Computed properties of BaAgBr6 (R-3m)

BaAgBr6 was built from BaAgF6 (R-3m; itself a constructed crystal) by replacing F by Br.

Our DFT code relaxed the cell in PBEsol, with our DFT code's soft PAW datasets, plane waves to 420 eV, Gaussian smearing of 0.1 eV. A copy was also relaxed with the hybrid HSE06 (our DFT code), the machine-learned potential PET-MAD-S 1.6 and r2SCAN (our DFT code).

Computing times, on virtual CPUs of a shared AMD EPYC server
Method | k-points | One run
PBEsol (our DFT code) | 7×7×7 | 44 s on 1 CPU
r2SCAN (our DFT code) | 7×7×7 | 40 s on 1 CPU
HSE06 (our DFT code) | 6×6×6 | 75 s on 6 CPUs
PET-MAD-S 1.6 | n/a | under 1 s on 1 CPU
One run is the wall time to compute the 8-atom cell from scratch, at fixed geometry with those k-points, plus any analysis of its bands, orbitals and charges, which differs between methods.

A machine-learned potential finds that this structure, once disturbed, distorts and gains at least 71 meV per atom. The formation energy's elemental references include the Br2 molecule. HSE06 tends to make a metal's bands too wide and its moments too large, so a GGA is often nearer to measurement. The density of states is a broadened average over interpolated bands, and can be 20% or more from the value at the Fermi level itself.

{"space_group": "R-3m (No. 166, hexagonal axes)", "abc_angstrom": [10.257, 10.257, 7.975], "angles": [90, 90, 120], "sites": [["Br", "18h", 0.1195, 0.2389, 0.1897], ["Ag", "3a", 0, 0, 0], ["Ba", "3b", 0, 0, 0.5]]}

Formation energy (eV/atom): PBEsol gives −1.012, HSE06 gives −0.904, PET-MAD-S 1.6 gives −1.102, r2SCAN gives −1.104
Volume per atom (Å³): PBEsol gives 30.28, HSE06 gives 32.52, PET-MAD-S 1.6 gives 31.64, r2SCAN gives 31.68
Bulk modulus (GPa): PBEsol gives 21, r2SCAN gives 21
Density of states at E_F (states/eV per atom): PBEsol gives 0.35, HSE06 gives 0.24, r2SCAN gives 0.35
Shear modulus (GPa): PBEsol gives 8, r2SCAN gives 6
Debye temperature from elasticity (K): PBEsol gives 138, r2SCAN gives 118

It has no band gap in PBEsol, and the states at the Fermi level are mainly Br p. It has none in HSE06 either.

At 0 K, PBEsol finds no imaginary vibration at the zone centre, though local-orbital PBEsol in the program SIESTA finds a vibration that is very soft or unstable.